Relaxed structures: Pm-3m KMgF3(100) on F-43m InAs(100)

5 cells of KMgF3(100) on 4 of InAs(100), with [02-1] along [01-1]; the film is strained by −2.5% and −2.5% in the plane and +1.8% along its normal. The learned potential PET-MAD placed the film on the substrate, for up to three pairs of terminations. DFT then relaxed up to 6 Å on each side of the interface, with the rest of the substrate held and the rest of the film rigid, and the same atoms of each slab alone.

The interface (32 As, 75 F, 32 In, 25 K and 25 Mg atoms), relaxed in r2SCAN+rVV10:
189
Lattice="0 8.6093 0 -8.6093 0 0 0 0 56" pbc="T T F"
In -4.298 4.301 6.698
In -8.603 8.605 6.698
As -6.111 0.003 6.824
As -2.489 0.003 6.824
As -6.793 4.307 6.824
As -1.806 4.308 6.824
In -6.456 2.156 8.424
In -2.152 2.154 8.423
In -6.457 6.458 8.423
In -2.151 6.461 8.424
As 0 2.145 9.959
As -4.304 2.159 9.96
As -4.305 6.45 9.959
As 0 6.464 9.96
In -4.305 0 11.469
In 0 0 11.469
In -4.305 4.305 11.469
In 0 4.305 11.469
As -6.457 0 12.991
As -2.152 0 12.991
As -6.457 4.305 12.991
As -2.152 4.305 12.991
In -6.457 2.152 14.513
In -2.152 2.152 14.513
In -6.457 6.457 14.513
In -2.152 6.457 14.513
As -4.305 2.152 16.035
As 0 2.152 16.035
As -4.305 6.457 16.035
As 0 6.457 16.035
In -4.305 0 17.557
In 0 0 17.557
In -4.305 4.305 17.557
In 0 4.305 17.557
As -6.457 0 19.079
As -2.152 0 19.079
As -6.457 4.305 19.079
As -2.152 4.305 19.079
In -6.457 2.152 20.601
In -2.152 2.152 20.601
In -6.457 6.457 20.601
In -2.152 6.457 20.601
As -4.305 2.152 22.123
As 0 2.152 22.123
As -4.305 6.457 22.123
As 0 6.457 22.123
In -4.305 0 23.645
In 0 0 23.645
In -4.305 4.305 23.645
In 0 4.305 23.645
As -2.163 0.018 25.164
As -6.448 0.061 25.162
As -6.467 4.249 25.162
As -2.142 4.288 25.166
In -6.457 6.46 26.58
In -2.154 2.152 26.729
In -2.153 6.459 26.665
In -6.457 2.155 26.805
As -4.352 5.921 28.195
As -8.564 6.999 28.192
As -0.044 2.021 28.364
As -4.262 2.292 28.366
In -8.541 4.551 28.725
In -4.371 8.371 28.727
F -5.558 0.345 30.895
F -7.355 3.979 30.894
F -1.249 4.729 30.86
F -3.059 8.204 30.859
Mg -3.893 1.396 31.233
Mg -0.412 2.931 31.237
Mg -5.575 4.771 31.244
F -6.457 6.469 31.193
Mg -2.151 6.467 31.21
Mg -7.339 8.166 31.246
F -2.152 2.163 31.36
F -3.838 5.586 31.381
F -0.466 7.351 31.379
F -8.085 1.297 31.466
F -4.83 3.031 31.462
K -1.282 0.443 33.232
F -3.91 1.181 33.212
F -0.396 3.149 33.214
K -3.022 3.885 33.232
K -8.175 5.642 33.214
F -2.151 6.469 33.218
K -4.737 7.297 33.212
K -6.455 2.165 33.283
F -5.698 4.773 33.252
F -7.216 8.165 33.253
F -8.191 1.304 35.22
Mg -3.874 1.293 35.243
F -2.152 2.165 35.205
F -4.723 3.026 35.221
Mg -0.431 3.037 35.244
F -3.877 5.607 35.233
Mg -2.152 6.47 35.246
F -0.428 7.333 35.233
F -5.597 0.452 35.283
F -7.317 3.877 35.283
Mg -5.604 4.749 35.254
F -1.296 4.752 35.258
F -6.458 6.469 35.284
Mg -7.31 8.19 35.254
F -3.009 8.187 35.256
K -1.291 0.444 37.261
F -3.874 1.305 37.261
K -6.457 2.166 37.261
F -0.43 3.027 37.261
K -3.013 3.888 37.261
F -5.596 4.748 37.261
K -8.179 5.609 37.261
F -2.152 6.47 37.261
K -4.735 7.331 37.261
F -7.318 8.192 37.261
F -5.596 0.444 39.272
F -8.179 1.305 39.272
Mg -3.874 1.305 39.272
F -2.152 2.166 39.272
F -4.735 3.027 39.272
Mg -0.43 3.027 39.272
F -7.318 3.888 39.272
Mg -5.596 4.748 39.272
F -1.291 4.748 39.272
F -3.874 5.609 39.272
F -6.457 6.47 39.272
Mg -2.152 6.47 39.272
F -0.43 7.331 39.272
Mg -7.318 8.192 39.272
F -3.013 8.192 39.272
K -1.291 0.444 41.282
F -3.874 1.305 41.282
K -6.457 2.166 41.282
F -0.43 3.027 41.282
K -3.013 3.888 41.282
F -5.596 4.748 41.282
K -8.179 5.609 41.282
F -2.152 6.47 41.282
K -4.735 7.331 41.282
F -7.318 8.192 41.282
F -5.596 0.444 43.292
F -8.179 1.305 43.292
Mg -3.874 1.305 43.292
F -2.152 2.166 43.292
F -4.735 3.027 43.292
Mg -0.43 3.027 43.292
F -7.318 3.888 43.292
Mg -5.596 4.748 43.292
F -1.291 4.748 43.292
F -3.874 5.609 43.292
F -6.457 6.47 43.292
Mg -2.152 6.47 43.292
F -0.43 7.331 43.292
Mg -7.318 8.192 43.292
F -3.013 8.192 43.292
K -1.295 0.44 45.301
F -3.875 1.305 45.306
K -6.46 2.161 45.301
F -0.432 3.027 45.306
K -3.017 3.883 45.301
F -5.597 4.749 45.306
K -8.182 5.605 45.301
F -2.154 6.471 45.306
K -4.738 7.327 45.301
F -7.319 8.193 45.306
F -5.597 0.444 47.315
F -8.18 1.305 47.315
Mg -3.876 1.306 47.325
F -2.154 2.166 47.315
F -4.736 3.027 47.315
Mg -0.432 3.027 47.325
F -7.319 3.888 47.315
Mg -5.598 4.749 47.325
F -1.293 4.749 47.315
F -3.875 5.61 47.315
F -6.458 6.471 47.315
Mg -2.154 6.471 47.325
F -0.432 7.332 47.315
Mg -7.319 8.193 47.325
F -3.014 8.193 47.315
K -1.29 0.444 49.293
F -3.876 1.306 49.338
K -6.456 2.166 49.293
F -0.432 3.028 49.338
K -3.012 3.888 49.293
F -5.598 4.75 49.338
K -8.178 5.61 49.293
F -2.154 6.472 49.338
K -4.734 7.332 49.293
F -7.319 8.194 49.338

The strained slab of Pm-3m KMgF3(100) alone (75 F, 25 K and 25 Mg atoms), relaxed in r2SCAN+rVV10:
125
Lattice="0 8.6093 0 -8.6093 0 0 0 0 32" pbc="T T F"
F -5.596 0.446 6.913
F -8.182 1.306 6.911
F -2.155 2.168 6.909
F -4.736 3.03 6.913
F -7.32 3.891 6.916
F -1.296 4.75 6.91
F -3.875 5.613 6.914
F -6.462 6.471 6.91
F -0.431 7.334 6.915
F -3.017 8.195 6.914
Mg -3.876 1.308 7.036
Mg -0.433 3.028 7.035
Mg -5.597 4.752 7.036
Mg -2.153 6.474 7.035
Mg -7.318 8.195 7.036
K -1.29 0.443 8.941
K -6.458 2.17 8.938
K -3.011 3.891 8.938
K -8.178 5.61 8.94
K -4.733 7.335 8.948
F -3.875 1.309 8.997
F -0.435 3.027 8.996
F -5.598 4.752 8.997
F -2.153 6.473 8.996
F -7.319 8.195 8.996
F -5.598 0.448 10.998
F -8.182 1.306 10.996
Mg -3.875 1.308 11.009
F -2.154 2.169 10.999
F -4.738 3.029 10.998
Mg -0.431 3.029 11.008
F -7.319 3.89 10.995
Mg -5.596 4.751 11.006
F -1.291 4.751 10.994
F -3.873 5.609 10.995
F -6.456 6.474 10.996
Mg -2.152 6.473 11.005
F -0.431 7.335 10.997
Mg -7.319 8.196 11.008
F -3.016 8.194 10.995
K -1.291 0.447 13.015
F -3.874 1.308 13.015
K -6.457 2.169 13.015
F -0.43 3.03 13.015
K -3.013 3.891 13.015
F -5.596 4.752 13.015
K -8.179 5.613 13.015
F -2.152 6.474 13.015
K -4.735 7.335 13.015
F -7.318 8.195 13.015
F -5.596 0.447 15.025
F -8.179 1.308 15.025
Mg -3.874 1.308 15.025
F -2.152 2.169 15.025
F -4.735 3.03 15.025
Mg -0.43 3.03 15.025
F -7.318 3.891 15.025
Mg -5.596 4.752 15.025
F -1.291 4.752 15.025
F -3.874 5.613 15.025
F -6.457 6.474 15.025
Mg -2.152 6.474 15.025
F -0.43 7.335 15.025
Mg -7.318 8.195 15.025
F -3.013 8.195 15.025
K -1.291 0.447 17.035
F -3.874 1.308 17.035
K -6.457 2.169 17.035
F -0.43 3.03 17.035
K -3.013 3.891 17.035
F -5.596 4.752 17.035
K -8.179 5.613 17.035
F -2.152 6.474 17.035
K -4.735 7.335 17.035
F -7.318 8.195 17.035
F -5.596 0.447 19.045
F -8.179 1.308 19.045
Mg -3.874 1.308 19.045
F -2.152 2.169 19.045
F -4.735 3.03 19.045
Mg -0.43 3.03 19.045
F -7.318 3.891 19.045
Mg -5.596 4.752 19.045
F -1.291 4.752 19.045
F -3.874 5.613 19.045
F -6.457 6.474 19.045
Mg -2.152 6.474 19.045
F -0.43 7.335 19.045
Mg -7.318 8.195 19.045
F -3.013 8.195 19.045
K -1.295 0.443 21.055
F -3.875 1.308 21.059
K -6.46 2.165 21.055
F -0.431 3.03 21.059
K -3.016 3.886 21.055
F -5.597 4.752 21.059
K -8.182 5.608 21.055
F -2.153 6.474 21.059
K -4.738 7.33 21.055
F -7.319 8.196 21.059
F -5.597 0.448 23.068
F -8.18 1.308 23.069
Mg -3.876 1.309 23.079
F -2.153 2.169 23.068
F -4.736 3.03 23.069
Mg -0.432 3.031 23.079
F -7.319 3.891 23.068
Mg -5.597 4.753 23.079
F -1.293 4.752 23.069
F -3.875 5.613 23.068
F -6.458 6.474 23.069
Mg -2.154 6.474 23.079
F -0.432 7.335 23.068
Mg -7.319 8.196 23.079
F -3.014 8.196 23.069
K -1.29 0.448 25.047
K -6.456 2.17 25.047
K -3.012 3.891 25.047
K -8.178 5.613 25.047
K -4.734 7.335 25.047
F -3.876 1.31 25.091
F -0.432 3.031 25.091
F -5.598 4.753 25.091
F -2.154 6.475 25.091
F -7.319 8.197 25.091

The interface (32 As, 75 F, 32 In, 25 K and 25 Mg atoms), relaxed in r2SCAN+rVV10:
189
Lattice="0 8.6093 0 -8.6093 0 0 0 0 57.6" pbc="T T F"
In -4.298 4.301 7.28
In -8.603 8.605 7.28
As -6.111 0.003 7.406
As -2.489 0.003 7.406
As -6.793 4.307 7.406
As -1.806 4.308 7.406
In -6.456 2.156 9.006
In -2.152 2.154 9.005
In -6.457 6.458 9.005
In -2.151 6.461 9.006
As 0 2.145 10.541
As -4.304 2.159 10.543
As -4.305 6.45 10.541
As 0 6.464 10.543
In -4.305 0 12.051
In 0 0 12.051
In -4.305 4.305 12.051
In 0 4.305 12.051
As -6.457 0 13.573
As -2.152 0 13.573
As -6.457 4.305 13.573
As -2.152 4.305 13.573
In -6.457 2.152 15.095
In -2.152 2.152 15.095
In -6.457 6.457 15.095
In -2.152 6.457 15.095
As -4.305 2.152 16.617
As 0 2.152 16.617
As -4.305 6.457 16.617
As 0 6.457 16.617
In -4.305 0 18.139
In 0 0 18.139
In -4.305 4.305 18.139
In 0 4.305 18.139
As -6.457 0 19.661
As -2.152 0 19.661
As -6.457 4.305 19.661
As -2.152 4.305 19.661
In -6.457 2.152 21.183
In -2.152 2.152 21.183
In -6.457 6.457 21.183
In -2.152 6.457 21.183
As -4.305 2.152 22.705
As 0 2.152 22.705
As -4.305 6.457 22.705
As 0 6.457 22.705
In -4.305 0 24.227
In 0 0 24.227
In -4.305 4.305 24.227
In 0 4.305 24.227
As -6.47 4.298 25.72
As -2.141 4.302 25.717
As -2.158 0.016 25.764
As -6.453 8.601 25.766
In -6.498 2.185 27.28
In -2.103 2.203 27.294
In -6.516 6.407 27.282
In -2.122 6.424 27.259
In -4.3 8.596 28.803
As -8.603 1.847 28.917
As -4.314 2.484 28.872
As -4.302 6.1 28.851
As -0.02 6.797 28.89
In -0.025 4.328 29.519
F -0.071 4.363 31.738
K -5.98 3.474 32.113
K -2.766 5.302 32.107
K -7.796 7.073 32.148
F -6.909 0.944 32.191
K -0.965 1.706 32.158
F -3.482 2.656 32.211
F -5.273 6.13 32.203
F -1.853 7.838 32.183
K -4.382 0.092 32.283
F -7.833 2.688 34.092
F -1.771 3.544 34.118
F -6.987 5.234 34.108
F -0.924 6.088 34.079
F -0.075 0.083 34.184
F -2.65 0.941 34.233
Mg -6.961 0.96 34.158
F -5.234 1.819 34.22
Mg -3.498 2.674 34.169
F -4.38 4.39 34.193
Mg -0.074 4.388 34.199
Mg -5.259 6.106 34.163
F -3.524 6.959 34.217
F -6.109 7.837 34.232
Mg -1.799 7.817 34.154
K -4.379 0.084 36.191
F -6.981 0.974 36.186
K -0.939 1.793 36.188
F -3.494 2.685 36.191
K -6.088 3.525 36.187
F -0.074 4.392 36.181
K -2.671 5.254 36.186
F -5.266 6.094 36.189
K -7.82 6.986 36.188
F -1.778 7.802 36.184
F -0.075 0.085 38.203
Mg -6.962 0.946 38.203
F -2.657 0.946 38.203
F -5.24 1.806 38.203
F -7.823 2.667 38.203
Mg -3.518 2.667 38.203
F -1.796 3.528 38.203
F -4.379 4.389 38.203
Mg -0.075 4.389 38.203
F -6.962 5.25 38.203
Mg -5.24 6.111 38.203
F -0.936 6.111 38.203
F -3.518 6.972 38.203
F -6.101 7.833 38.203
Mg -1.796 7.833 38.203
K -4.379 0.085 40.213
F -6.962 0.946 40.213
K -0.936 1.806 40.213
F -3.518 2.667 40.213
K -6.101 3.528 40.213
F -0.075 4.389 40.213
K -2.657 5.25 40.213
F -5.24 6.111 40.213
K -7.823 6.972 40.213
F -1.796 7.833 40.213
F -0.075 0.085 42.223
Mg -6.962 0.946 42.223
F -2.657 0.946 42.223
F -5.24 1.806 42.223
F -7.823 2.667 42.223
Mg -3.518 2.667 42.223
F -1.796 3.528 42.223
F -4.379 4.389 42.223
Mg -0.075 4.389 42.223
F -6.962 5.25 42.223
Mg -5.24 6.111 42.223
F -0.936 6.111 42.223
F -3.518 6.972 42.223
F -6.101 7.833 42.223
Mg -1.796 7.833 42.223
K -4.379 0.085 44.233
F -6.962 0.946 44.233
K -0.936 1.806 44.233
F -3.518 2.667 44.233
K -6.101 3.528 44.233
F -0.075 4.389 44.233
K -2.657 5.25 44.233
F -5.24 6.111 44.233
K -7.823 6.972 44.233
F -1.796 7.833 44.233
Mg -6.962 0.947 46.241
F -2.661 0.945 46.25
F -7.826 2.667 46.25
Mg -3.518 2.669 46.241
F -4.383 4.389 46.25
Mg -0.074 4.391 46.241
Mg -5.24 6.113 46.241
F -0.939 6.111 46.25
F -6.105 7.832 46.25
Mg -1.796 7.835 46.241
F -0.075 0.085 46.25
F -5.241 1.807 46.25
F -1.797 3.529 46.25
F -6.963 5.251 46.25
F -3.519 6.973 46.25
F -6.964 0.946 48.249
F -3.52 2.668 48.249
F -0.076 4.389 48.249
F -5.242 6.111 48.249
F -1.798 7.833 48.249
K -4.38 0.085 48.3
K -0.936 1.807 48.3
K -6.102 3.529 48.3
K -2.658 5.25 48.3
K -7.824 6.972 48.3
Mg -6.963 0.946 50.212
Mg -3.519 2.668 50.212
Mg -0.076 4.39 50.212
Mg -5.241 6.112 50.212
Mg -1.798 7.834 50.212
F -0.076 0.086 50.329
F -2.664 0.944 50.333
F -5.242 1.808 50.329
F -7.829 2.665 50.333
F -1.798 3.53 50.329
F -4.385 4.387 50.333
F -6.964 5.252 50.329
F -0.942 6.109 50.333
F -3.52 6.973 50.329
F -6.107 7.831 50.333

The strained slab of Pm-3m KMgF3(100) alone (75 F, 25 K and 25 Mg atoms), relaxed in r2SCAN+rVV10:
125
Lattice="0 8.6093 0 -8.6093 0 0 0 0 32" pbc="T T F"
F -6.966 0.948 6.913
F -3.524 2.669 6.914
F -0.079 4.391 6.913
F -5.245 6.113 6.913
F -1.801 7.835 6.913
K -4.383 0.089 6.963
K -0.937 1.811 6.962
K -6.103 3.529 6.963
K -2.661 5.251 6.964
K -7.827 6.972 6.962
F -0.079 0.087 8.935
Mg -6.966 0.947 8.915
F -2.662 0.947 8.935
F -5.245 1.808 8.935
F -7.827 2.669 8.935
Mg -3.523 2.669 8.916
F -1.801 3.53 8.934
F -4.384 4.391 8.934
Mg -0.079 4.391 8.915
F -6.967 5.252 8.935
Mg -5.245 6.113 8.915
F -0.94 6.113 8.934
F -3.523 6.974 8.934
F -6.106 7.835 8.935
Mg -1.801 7.835 8.915
K -4.383 0.086 10.948
F -6.966 0.948 10.941
K -0.937 1.81 10.948
F -3.522 2.67 10.941
K -6.105 3.53 10.948
F -0.079 4.391 10.941
K -2.659 5.252 10.949
F -5.244 6.113 10.941
K -7.826 6.973 10.949
F -1.8 7.835 10.941
F -0.078 0.087 12.958
Mg -6.965 0.948 12.958
F -2.661 0.948 12.958
F -5.244 1.808 12.958
F -7.826 2.669 12.958
Mg -3.522 2.669 12.958
F -1.8 3.53 12.958
F -4.383 4.391 12.958
Mg -0.078 4.391 12.958
F -6.965 5.252 12.958
Mg -5.244 6.113 12.958
F -0.939 6.113 12.958
F -3.522 6.974 12.958
F -6.104 7.835 12.958
Mg -1.8 7.835 12.958
K -4.383 0.087 14.968
F -6.965 0.948 14.968
K -0.939 1.808 14.968
F -3.522 2.669 14.968
K -6.104 3.53 14.968
F -0.078 4.391 14.968
K -2.661 5.252 14.968
F -5.244 6.113 14.968
K -7.826 6.974 14.968
F -1.8 7.835 14.968
F -0.078 0.087 16.978
Mg -6.965 0.948 16.978
F -2.661 0.948 16.978
F -5.244 1.808 16.978
F -7.826 2.669 16.978
Mg -3.522 2.669 16.978
F -1.8 3.53 16.978
F -4.383 4.391 16.978
Mg -0.078 4.391 16.978
F -6.965 5.252 16.978
Mg -5.244 6.113 16.978
F -0.939 6.113 16.978
F -3.522 6.974 16.978
F -6.104 7.835 16.978
Mg -1.8 7.835 16.978
K -4.383 0.087 18.988
F -6.965 0.948 18.988
K -0.939 1.808 18.988
F -3.522 2.669 18.988
K -6.104 3.53 18.988
F -0.078 4.391 18.988
K -2.661 5.252 18.988
F -5.244 6.113 18.988
K -7.826 6.974 18.988
F -1.8 7.835 18.988
F -0.079 0.087 21.005
Mg -6.965 0.949 20.996
F -2.664 0.947 21.005
F -5.244 1.809 21.005
F -7.83 2.669 21.005
Mg -3.521 2.671 20.996
F -1.801 3.531 21.005
F -4.386 4.391 21.005
Mg -0.077 4.393 20.996
F -6.966 5.253 21.005
Mg -5.243 6.115 20.996
F -0.942 6.112 21.005
F -3.522 6.975 21.005
F -6.108 7.834 21.005
Mg -1.799 7.837 20.996
F -6.967 0.948 23.004
F -3.523 2.67 23.004
F -0.08 4.391 23.004
F -5.245 6.113 23.004
F -1.802 7.835 23.004
K -4.383 0.087 23.055
K -0.94 1.809 23.055
K -6.105 3.53 23.055
K -2.662 5.252 23.055
K -7.827 6.974 23.055
Mg -6.966 0.948 24.967
Mg -3.523 2.67 24.967
Mg -0.079 4.392 24.967
Mg -5.245 6.114 24.967
Mg -1.801 7.836 24.967
F -0.079 0.088 25.084
F -2.667 0.946 25.088
F -5.245 1.81 25.084
F -7.832 2.667 25.088
F -1.801 3.532 25.084
F -4.389 4.389 25.088
F -6.967 5.254 25.084
F -0.945 6.111 25.088
F -3.523 6.976 25.084
F -6.111 7.833 25.088

The interface (32 As, 75 F, 32 In, 25 K and 25 Mg atoms), relaxed in r2SCAN+rVV10:
189
Lattice="0 8.6093 0 -8.6093 0 0 0 0 60.48" pbc="T T F"
As -2.156 0.004 7.177
As -6.461 4.309 7.177
In -2.152 1.643 9.107
In -6.458 2.656 9.093
In -6.457 5.948 9.107
In -2.154 6.961 9.093
As -8.605 2.158 10.547
As -4.31 2.157 10.546
As -4.301 6.463 10.547
As -0.005 6.462 10.546
In -8.585 0.006 12.094
In -4.329 0.006 12.094
In -4.281 4.311 12.094
In -0.025 4.31 12.094
As -6.457 0 13.606
As -2.152 0 13.606
As -6.457 4.305 13.606
As -2.152 4.305 13.606
In -6.457 2.152 15.128
In -2.152 2.152 15.128
In -6.457 6.457 15.128
In -2.152 6.457 15.128
As -4.305 2.152 16.65
As 0 2.152 16.65
As -4.305 6.457 16.65
As 0 6.457 16.65
In -4.305 0 18.172
In 0 0 18.172
In -4.305 4.305 18.172
In 0 4.305 18.172
As -6.457 0 19.694
As -2.152 0 19.694
As -6.457 4.305 19.694
As -2.152 4.305 19.694
In -6.457 2.152 21.216
In -2.152 2.152 21.216
In -6.457 6.457 21.216
In -2.152 6.457 21.216
As -4.305 2.152 22.738
As 0 2.152 22.738
As -4.305 6.457 22.738
As 0 6.457 22.738
In -4.305 0 24.26
In 0 0 24.26
In -4.305 4.305 24.26
In 0 4.305 24.26
As -6.457 0 25.782
As -2.152 0 25.782
As -6.457 4.305 25.782
As -2.152 4.305 25.782
In -2.142 2.132 27.336
In -6.458 2.172 27.335
In -6.448 6.445 27.294
In -2.137 6.471 27.298
As -4.293 6.404 28.802
As -8.591 6.518 28.811
As -4.299 2.108 28.91
As -8.602 2.179 28.928
In -3.786 4.291 30.335
In -0.487 4.409 30.312
In -4.768 8.502 30.331
In -8.024 0.001 30.36
As -2.14 4.886 32.158
As -6.384 8.056 32.225
F -2.244 0.662 35.091
K -4.836 1.545 35.128
F -7.41 2.414 35.096
F -3.976 4.133 35.083
K -6.55 4.984 35.137
F -0.514 5.847 35.083
K -3.095 6.708 35.145
F -5.679 7.559 35.078
K -1.378 3.242 35.151
K -8.285 8.444 35.165
F -6.545 0.68 37.104
Mg -2.244 0.679 37.095
F -0.519 1.54 37.116
Mg -7.405 2.405 37.095
F -3.102 2.402 37.104
F -5.682 3.264 37.113
F -8.264 4.126 37.117
Mg -3.962 4.125 37.088
F -2.239 4.984 37.104
F -4.823 5.848 37.109
Mg -0.517 5.845 37.09
F -7.405 6.71 37.104
Mg -5.684 7.568 37.096
F -1.38 7.566 37.115
F -3.965 8.429 37.108
F -2.241 0.681 39.118
K -4.821 1.544 39.129
F -7.403 2.401 39.119
K -1.378 3.265 39.129
F -3.959 4.125 39.117
K -6.543 4.985 39.13
F -0.516 5.848 39.117
K -3.099 6.706 39.13
F -5.684 7.569 39.118
K -8.266 8.429 39.132
F -6.543 0.681 41.135
Mg -2.239 0.681 41.135
F -0.517 1.542 41.135
Mg -7.404 2.403 41.135
F -3.1 2.403 41.135
F -5.682 3.264 41.135
F -8.265 4.125 41.135
Mg -3.961 4.125 41.135
F -2.239 4.986 41.135
F -4.821 5.847 41.135
Mg -0.517 5.847 41.135
F -7.404 6.708 41.135
Mg -5.682 7.569 41.135
F -1.378 7.569 41.135
F -3.961 8.43 41.135
F -2.239 0.681 43.145
K -4.821 1.542 43.145
F -7.404 2.403 43.145
K -1.378 3.264 43.145
F -3.961 4.125 43.145
K -6.543 4.986 43.145
F -0.517 5.847 43.145
K -3.1 6.708 43.145
F -5.682 7.569 43.145
K -8.265 8.43 43.145
F -6.543 0.681 45.156
Mg -2.239 0.681 45.156
F -0.517 1.542 45.156
Mg -7.404 2.403 45.156
F -3.1 2.403 45.156
F -5.682 3.264 45.156
F -8.265 4.125 45.156
Mg -3.961 4.125 45.156
F -2.239 4.986 45.156
F -4.821 5.847 45.156
Mg -0.517 5.847 45.156
F -7.404 6.708 45.156
Mg -5.682 7.569 45.156
F -1.378 7.569 45.156
F -3.961 8.43 45.156
F -2.239 0.681 47.166
K -4.821 1.542 47.166
F -7.404 2.403 47.166
K -1.378 3.264 47.166
F -3.961 4.125 47.166
K -6.543 4.986 47.166
F -0.517 5.847 47.166
K -3.1 6.708 47.166
F -5.682 7.569 47.166
K -8.265 8.43 47.166
F -6.547 0.681 49.183
Mg -2.238 0.683 49.174
F -0.517 1.543 49.183
Mg -7.404 2.405 49.174
F -3.103 2.402 49.183
F -5.683 3.265 49.183
F -8.269 4.124 49.183
Mg -3.96 4.127 49.174
F -2.239 4.986 49.183
F -4.825 5.846 49.183
Mg -0.516 5.849 49.174
F -7.405 6.708 49.183
Mg -5.682 7.57 49.174
F -1.381 7.568 49.183
F -3.961 8.43 49.183
F -2.24 0.681 51.182
K -4.822 1.542 51.233
F -7.406 2.403 51.182
K -1.379 3.264 51.233
F -3.962 4.125 51.182
K -6.544 4.986 51.233
F -0.518 5.847 51.182
K -3.1 6.708 51.233
F -5.684 7.569 51.182
K -8.266 8.43 51.233
Mg -2.24 0.682 53.145
Mg -7.405 2.404 53.145
Mg -3.962 4.126 53.145
Mg -0.518 5.848 53.145
Mg -5.683 7.569 53.145
F -6.549 0.679 53.266
F -0.518 1.544 53.262
F -3.106 2.401 53.266
F -5.684 3.265 53.262
F -8.271 4.123 53.266
F -2.24 4.987 53.262
F -4.828 5.845 53.266
F -7.406 6.709 53.262
F -1.384 7.567 53.266
F -3.962 8.431 53.262
